Relaxed structures: P-3m1 BaMg2As2(10-11) on R3c Ag3AsSe3(11-20)

3 cells of BaMg2As2(10-11) on 2 of Ag3AsSe3(11-20), with [2-1-1-3] along [0001]; the film is strained by +1.5% and −3.3% in the plane and +0.5% along its normal. The learned potential PET-MAD placed the film on the substrate, for up to three pairs of terminations. DFT then relaxed up to 6 Å on each side of the interface, with the rest of the substrate held and the rest of the film rigid, and the same atoms of each slab alone.

The interface (48 Ag, 58 As, 21 Ba, 42 Mg and 48 Se atoms), relaxed in r2SCAN+rVV10:
217
Lattice="3.4982 7.9337 0 -10.8293 7.9337 0 0 0 60.48" pbc="T T F"
Se -8.24 8.117 7.409
Se -1.077 8.117 7.409
Se -3.149 4.01 7.982
Se -6.815 11.944 7.982
Ag -3.123 6.663 8.1
Ag -6.788 14.596 8.1
Ag -10.116 9.436 8.414
Ag -2.953 9.436 8.414
Se -5.555 6.748 9.338
Se 1.609 6.748 9.338
As -7.022 8.708 9.409
As 0.142 8.708 9.409
Ag -8.936 11.754 9.476
Ag -1.773 11.754 9.476
As -1.695 4.712 9.728
As -5.361 12.645 9.728
Se -0.319 2.76 10.303
Se -3.985 10.694 10.303
Ag -3.623 7.654 10.843
Ag -7.289 15.587 10.843
Se -8.272 8.004 11.426
Se -1.108 8.004 11.426
Se -3.234 4.34 11.574
Se -6.899 12.274 11.574
Ag -5.907 5.85 11.765
Ag 1.257 5.85 11.765
Ag -8.966 10.304 12.371
Ag -1.802 10.304 12.371
Ag -2.026 2.389 12.886
Ag -5.691 10.323 12.886
Ag -1.976 5.526 13.407
Ag -5.642 13.46 13.407
Se -4.56 8.11 13.477
Se 2.604 8.11 13.477
Se 0.558 4.274 13.664
Se -3.107 12.207 13.664
Ag -7.003 7.743 14.204
Ag 0.161 7.743 14.204
Se -3.571 2.936 15.204
Se -7.237 10.869 15.204
As 0.408 0.925 15.391
As -5.007 4.891 15.391
As 2.157 4.891 15.391
As -3.258 8.858 15.391
Se -8.986 6.902 15.578
Se -1.822 6.902 15.578
Ag -1.588 3.776 16.579
Ag -5.254 11.71 16.579
Se -4.856 8.24 17.119
Se 2.307 8.24 17.119
Se 0.855 4.143 17.306
Se -2.811 12.076 17.306
Ag -7.391 9.493 17.375
Ag -0.227 9.493 17.375
Ag -7.44 6.356 17.896
Ag -0.277 6.356 17.896
Ag -3.859 6.356 18.563
Ag -7.524 14.29 18.563
Ag -0.144 1.56 19.084
Ag -3.809 9.493 19.084
Se -2.727 4.143 19.153
Se -6.393 12.076 19.153
Se -8.438 8.24 19.34
Se -1.275 8.24 19.34
Ag -8.836 11.71 19.88
Ag -1.672 11.71 19.88
Se -5.404 6.902 20.881
Se 1.76 6.902 20.881
As -1.425 4.891 21.068
As -6.84 8.858 21.068
As 0.324 8.858 21.068
As -5.091 12.825 21.068
Se 0.011 2.936 21.255
Se -3.655 10.869 21.255
Ag -3.421 7.743 22.256
Ag -7.087 15.677 22.256
Se -3.024 4.274 22.796
Se -6.689 12.207 22.796
Se -8.142 8.11 22.983
Se -0.978 8.11 22.983
Ag -5.558 5.526 23.052
Ag 1.605 5.526 23.052
Ag -9.273 10.323 23.573
Ag -2.109 10.323 23.573
Ag -6.45 10.262 24.585
Ag -5.906 13.885 24.604
Ag -2.341 2.586 24.694
Ag -2.265 5.591 24.819
Se -4.781 8.184 24.762
Se 2.488 8.279 24.824
Se 0.498 4.247 24.937
Se -3.218 12.194 24.891
Ag 0.19 7.055 25.201
Ag -7.034 7.716 25.971
As -3.347 8.949 26.556
As -5.204 4.934 26.668
Ag -5.355 11.961 26.666
As 0.275 1.037 26.75
Se -3.615 3.139 26.949
As 1.922 4.757 26.872
Se -1.995 6.955 26.985
Se -9.198 6.941 27.071
Se -7.543 10.683 27.112
Ag -0.029 8.477 27.644
Se 0.055 4.217 28.263
Se -4.822 8.532 28.427
Se -3.312 12.334 28.374
Se 2.36 8.507 28.647
Ag -2.691 4.705 28.837
Ag -7.001 7.026 28.905
Ag -5.65 10.979 29.321
Ag 1.037 6.4 29.378
Mg -3.757 7.351 30.566
Mg -0.189 4.412 30.903
Mg -7.562 9.747 30.951
Ba -6.403 14.829 31.088
As -2.8 4.941 31.358
As -6.43 7.484 31.428
Ba 0.942 9.586 31.438
Ba -2.602 12.213 31.486
As 0.801 2.147 31.557
As -5.953 11.67 31.79
As -2.299 9.061 31.863
As 1.241 6.384 31.957
Mg -1.339 6.778 32.674
Mg -4.856 9.346 32.652
Mg -8.553 11.974 32.733
Mg 0.505 1.813 34.119
Mg -3.132 4.492 34.093
Mg -6.79 7.133 34.08
As -2.103 2.177 34.814
As -5.71 4.821 34.82
As -9.331 7.435 34.847
Ba 1.723 6.921 35.103
Ba -1.907 9.554 35.086
Ba -5.513 12.206 35.059
As -1.634 6.326 35.296
As -5.248 8.975 35.277
As -8.823 11.642 35.345
Mg -0.601 4.011 36.08
Mg -4.211 6.656 36.08
Mg -7.821 9.3 36.08
Mg -2.382 1.842 37.533
Mg -5.992 4.486 37.533
Mg -9.602 7.131 37.533
As 2.142 7.456 38.336
As -1.468 10.1 38.336
As -5.078 12.745 38.336
Ba -1.175 6.891 38.545
Ba -4.784 9.536 38.545
Ba -8.394 12.18 38.545
As -0.881 3.682 38.755
As -4.491 6.326 38.755
As -8.101 8.971 38.755
Mg 0.141 1.364 39.558
Mg -3.469 4.008 39.558
Mg -7.079 6.653 39.558
Mg 1.858 7.128 41.011
Mg -1.752 9.773 41.011
Mg -5.361 12.417 41.011
As -0.726 7.453 41.814
As -4.336 10.098 41.814
As -7.946 12.742 41.814
Ba -0.433 4.244 42.024
Ba -4.042 6.888 42.024
Ba -7.652 9.533 42.024
As -0.139 1.034 42.233
As -3.749 3.679 42.233
As -7.358 6.323 42.233
Mg 0.771 9.295 43.036
Mg -2.838 11.939 43.036
Mg -6.448 14.584 43.036
Mg -1.01 7.125 44.489
Mg -4.619 9.77 44.489
Mg -8.229 12.414 44.489
As 0.016 4.806 45.292
As -3.594 7.45 45.292
As -7.204 10.095 45.292
Ba 0.31 1.596 45.502
Ba -3.3 4.241 45.502
Ba -6.91 6.886 45.502
As 0.492 8.965 45.712
As -3.118 11.61 45.712
As -6.728 14.254 45.712
Mg 1.514 6.647 46.514
Mg -2.096 9.292 46.514
Mg -5.706 11.937 46.514
Mg -0.267 4.478 47.967
Mg -3.877 7.123 47.967
Mg -7.487 9.767 47.967
As 0.762 2.155 48.715
As -2.848 4.799 48.715
As -6.457 7.444 48.715
Ba 0.937 9.515 48.956
Ba -2.672 12.159 48.956
Ba -6.282 14.804 48.956
As 1.229 6.312 49.241
As -2.381 8.956 49.241
As -5.99 11.601 49.241
Mg -1.365 6.626 50.005
Mg -4.975 9.271 50.005
Mg -8.585 11.915 50.005
Mg 0.432 1.746 51.332
Mg -3.178 4.391 51.332
Mg -6.788 7.035 51.332
As -2.132 2.1 52.175
As -5.741 4.744 52.175
As -9.351 7.389 52.175
Ba 1.701 6.885 52.549
Ba -1.909 9.529 52.549
Ba -5.519 12.174 52.549
As -1.673 6.293 52.684
As -5.283 8.938 52.684
As -8.893 11.582 52.684
Mg -0.638 3.973 53.083
Mg -4.248 6.617 53.083
Mg -7.858 9.262 53.083

The strained slab of P-3m1 BaMg2As2(10-11) alone (42 As, 21 Ba and 42 Mg atoms), relaxed in r2SCAN+rVV10:
105
Lattice="3.4982 7.9337 0 -10.8293 7.9337 0 0 0 35.84" pbc="T T F"
Mg -0.218 4.524 6.879
Mg -3.828 7.169 6.879
Mg -7.437 9.813 6.879
As 0.813 2.198 7.258
As -2.797 4.843 7.258
As -6.407 7.487 7.258
Ba 0.951 9.553 7.403
Ba -2.659 12.197 7.403
Ba -6.268 14.842 7.404
As 1.281 6.401 7.755
As -2.329 9.046 7.754
As -5.939 11.69 7.754
Mg -1.285 6.75 8.6
Mg -4.895 9.395 8.6
Mg -8.504 12.039 8.6
Mg 0.505 1.865 9.938
Mg -3.105 4.51 9.938
Mg -6.715 7.155 9.938
As -2.089 2.18 10.71
As -5.699 4.824 10.71
As -9.309 7.469 10.71
Ba 1.71 6.916 10.989
Ba -1.9 9.561 10.989
Ba -5.51 12.205 10.988
As -1.618 6.341 11.222
As -5.228 8.985 11.222
As -8.838 11.63 11.222
Mg -0.589 4.016 11.978
Mg -4.199 6.661 11.978
Mg -7.809 9.305 11.978
Mg -2.37 1.847 13.431
Mg -5.98 4.491 13.431
Mg -9.59 7.136 13.431
As 2.154 7.461 14.234
As -1.456 10.105 14.234
As -5.066 12.75 14.234
Ba -1.163 6.896 14.444
Ba -4.772 9.541 14.444
Ba -8.382 12.185 14.444
As -0.869 3.687 14.654
As -4.479 6.331 14.654
As -8.089 8.976 14.654
Mg 0.153 1.369 15.456
Mg -3.457 4.014 15.456
Mg -7.067 6.658 15.456
Mg 1.87 7.133 16.91
Mg -1.74 9.778 16.91
Mg -5.35 12.422 16.91
As -0.714 7.458 17.712
As -4.324 10.103 17.712
As -7.934 12.747 17.712
Ba -0.421 4.249 17.922
Ba -4.03 6.894 17.922
Ba -7.64 9.538 17.922
As -0.127 1.039 18.132
As -3.737 3.684 18.132
As -7.347 6.329 18.132
Mg 0.783 9.3 18.934
Mg -2.827 11.944 18.934
Mg -6.436 14.589 18.934
Mg -0.998 7.13 20.388
Mg -4.607 9.775 20.388
Mg -8.217 12.419 20.388
As 0.028 4.811 21.191
As -3.582 7.455 21.191
As -7.192 10.1 21.191
Ba 0.321 1.602 21.4
Ba -3.288 4.246 21.4
Ba -6.898 6.891 21.4
As 0.503 8.97 21.61
As -3.106 11.615 21.61
As -6.716 14.259 21.61
Mg 1.525 6.653 22.413
Mg -2.084 9.297 22.413
Mg -5.694 11.942 22.413
Mg -0.256 4.483 23.866
Mg -3.865 7.128 23.866
Mg -7.475 9.772 23.866
As 0.774 2.16 24.614
As -2.836 4.804 24.614
As -6.446 7.449 24.614
Ba 0.949 9.52 24.855
Ba -2.661 12.165 24.855
Ba -6.27 14.809 24.855
As 1.241 6.317 25.14
As -2.369 8.961 25.14
As -5.978 11.606 25.14
Mg -1.354 6.631 25.904
Mg -4.963 9.276 25.904
Mg -8.573 11.92 25.904
Mg 0.444 1.751 27.231
Mg -3.166 4.396 27.231
Mg -6.776 7.04 27.231
As -2.12 2.105 28.074
As -5.73 4.749 28.074
As -9.339 7.394 28.074
Ba 1.713 6.89 28.448
Ba -1.897 9.534 28.448
Ba -5.507 12.179 28.448
As -1.661 6.298 28.583
As -5.271 8.943 28.583
As -8.881 11.587 28.583
Mg -0.626 3.978 28.981
Mg -4.236 6.622 28.981
Mg -7.846 9.267 28.981
